Relaxed point defects in BaLa3Sb3 (R3c)

Each is one defect in a periodic cell, named by the atoms that it adds and removes. Nearby atoms may have rearranged, and its site needn't be the most stable one. Unless it was free, the lattice is the bulk crystal's, which may come from another functional.

One Ba vacancy (Ba7La24Sb24, net moment 6.3 μB), relaxed in r2SCAN:
55
Lattice="6.9723 -12.0763 0 -13.9445 0 0 6.9723 -4.0254 -11.5522" pbc="T T T"
Sb 0.91 -10.74 -10.813
Sb -2.784 -7.495 -10.813
Sb 1.874 -5.918 -10.813
La 9.456 -14.642 -10.518
La 3.508 -12.945 -10.518
La 7.952 -8.642 -10.518
Sb 6.011 -14.746 -9.362
Sb 9.765 -11.574 -9.362
Sb 5.141 -9.909 -9.362
La -0.897 -12.931 -9.163
La 4.674 -6.387 -9.163
La -3.778 -4.834 -9.163
Ba 0 -8.051 -8.921
Sb 1.907 -13.936 -7.88
Sb -6.05 -6.759 -7.88
Sb 4.143 -3.457 -7.88
La 2.499 -10.605 -7.61
La -3.462 -8.938 -7.61
La 0.963 -4.609 -7.61
Ba 6.972 -12.076 -7.438
Sb -0.897 -10.763 -6.569
Sb 2.797 -7.471 -6.569
Sb -1.9 -5.918 -6.569
La -3.508 -12.927 -6.16
La 5.977 -8.651 -6.16
La -2.469 -2.575 -6.16
Ba -6.972 -4.025 -6.068
Sb 4.231 -11.549 -5.026
Sb -5.145 -9.966 -5.026
Sb 0.914 -2.638 -5.026
La 0.98 -12.667 -4.733
La -4.488 -6.592 -4.733
La 3.507 -4.894 -4.733
Ba 0 -8.051 -4.629
Sb -7.904 -6.677 -3.599
Sb -4.21 -3.507 -3.599
Sb -8.803 -1.892 -3.599
La -2.493 -10.593 -3.271
La 3.448 -8.939 -3.271
La -0.955 -4.62 -3.271
Ba 6.972 -12.076 -2.981
Sb 0.908 -10.712 -2.16
Sb -2.759 -7.507 -2.16
Sb 1.85 -5.934 -2.16
La -6.03 -8.645 -1.844
La -11.444 -2.532 -1.844
La -3.443 -0.9 -1.844
Ba -6.972 -4.025 -1.668
Sb -4.225 -11.524 -0.702
Sb 5.121 -9.973 -0.702
Sb -0.896 -2.655 -0.702
La -9.456 -6.6 -0.382
La -3.501 -4.889 -0.382
La -7.96 -0.587 -0.382
Ba 0 -8.051 -0.219

One La vacancy (Ba8La23Sb24, net moment 6.5 μB), relaxed in r2SCAN:
55
Lattice="6.9723 -12.0763 0 -13.9445 0 0 6.9723 -4.0254 -11.5522" pbc="T T T"
Sb 1.817 -5.901 -10.853
Sb 0.864 -10.801 -10.777
Sb -2.742 -7.5 -10.824
La 9.444 -14.618 -10.566
La 3.513 -12.978 -10.492
La 7.936 -8.641 -10.525
Ba -6.998 -3.977 -10.332
Sb 9.738 -11.418 -9.588
Sb 6.071 -14.697 -9.369
Sb 5.226 -10.053 -9.308
La 4.431 -6.616 -9.096
La -3.521 -4.879 -9.086
La -1.174 -12.658 -8.865
Ba 0.028 -8.049 -8.913
Sb -6.049 -6.676 -7.965
Sb 4.137 -3.479 -7.985
Sb 1.806 -13.946 -7.928
La 2.492 -10.568 -7.637
La -3.452 -8.942 -7.601
La 0.938 -4.645 -7.642
Ba 7.457 -12.23 -7.304
Sb -0.834 -10.587 -6.486
Sb 2.765 -7.483 -6.47
Sb -1.879 -5.935 -6.517
La 5.99 -8.64 -6.226
La -2.459 -2.544 -6.191
Ba -7.027 -4.023 -6.057
Sb 4.244 -11.531 -5.078
Sb -5.197 -9.775 -5.004
Sb 0.81 -2.803 -4.981
La 3.495 -4.778 -4.774
La 0.976 -12.665 -4.75
La -4.517 -6.515 -4.742
Ba -0.016 -7.992 -4.533
Sb -7.92 -6.655 -3.641
Sb -4.213 -3.46 -3.62
Sb -8.79 -1.917 -3.59
La -2.564 -10.755 -3.503
La 3.456 -8.925 -3.323
La -1.049 -4.647 -3.173
Ba 6.983 -12.094 -3.138
Sb 0.913 -10.691 -2.197
Sb -2.801 -7.581 -2.178
Sb 1.857 -5.908 -2.187
La -6.017 -8.639 -1.883
La -3.456 -0.873 -1.85
La -11.42 -2.57 -1.838
Ba -6.927 -4.03 -1.678
Sb -4.216 -11.528 -0.766
Sb 5.119 -9.941 -0.749
Sb -0.949 -2.638 -0.68
La -9.402 -6.531 -0.485
La -7.95 -0.561 -0.426
La -3.503 -4.968 -0.293
Ba -0.008 -8.035 -0.245

One Sb vacancy (Ba8La24Sb23, net moment 10.2 μB), relaxed in r2SCAN:
55
Lattice="6.9723 -12.0763 0 -13.9445 0 0 6.9723 -4.0254 -11.5522" pbc="T T T"
Sb 0.947 -10.676 -10.852
Sb -2.756 -7.512 -10.817
Sb 1.857 -5.874 -10.781
La 3.5 -12.941 -10.506
La 7.945 -8.658 -10.503
La 9.506 -14.646 -10.414
Ba -6.958 -4.033 -10.352
Sb 6.019 -14.756 -9.369
Sb 9.762 -11.551 -9.383
Sb 5.161 -9.995 -9.375
La -0.921 -12.566 -9.095
La 4.524 -6.693 -9.128
La -3.536 -4.9 -9.063
Ba 0.013 -8.035 -8.887
Sb 1.817 -13.99 -7.942
Sb -6.07 -6.675 -7.937
La 2.499 -10.579 -7.623
La -3.446 -8.931 -7.631
La 0.967 -4.624 -7.616
Ba 7.024 -12.129 -7.435
Sb -0.917 -10.675 -6.485
Sb 2.78 -7.468 -6.497
Sb -1.853 -5.908 -6.491
La -3.48 -13.024 -6.3
La 5.985 -8.645 -6.174
La -2.511 -2.554 -6.182
Ba -7.223 -4 -6.141
Sb 4.203 -11.545 -5.052
Sb -5.13 -9.948 -5.073
Sb 0.962 -2.69 -5.04
La 0.942 -12.704 -4.777
La -4.53 -6.537 -4.751
La 3.459 -4.958 -4.564
Ba 0.012 -8.038 -4.547
Sb -7.881 -6.68 -3.6
Sb -4.249 -3.47 -3.625
Sb -8.854 -1.927 -3.643
La -2.499 -10.643 -3.338
La 3.462 -8.947 -3.26
La -0.989 -4.619 -3.294
Ba 6.98 -12.082 -3.139
Sb 0.918 -10.74 -2.17
Sb -2.771 -7.518 -2.187
Sb 1.784 -5.951 -2.096
La -5.992 -8.65 -1.853
La -11.468 -2.559 -1.821
La -3.455 -0.865 -1.825
Ba -6.985 -4.008 -1.683
Sb -4.204 -11.537 -0.728
Sb 5.141 -9.946 -0.691
Sb -0.909 -2.661 -0.726
La -9.453 -6.569 -0.406
La -3.498 -4.876 -0.378
La -7.938 -0.586 -0.385
Ba -0.011 -8.114 -0.21
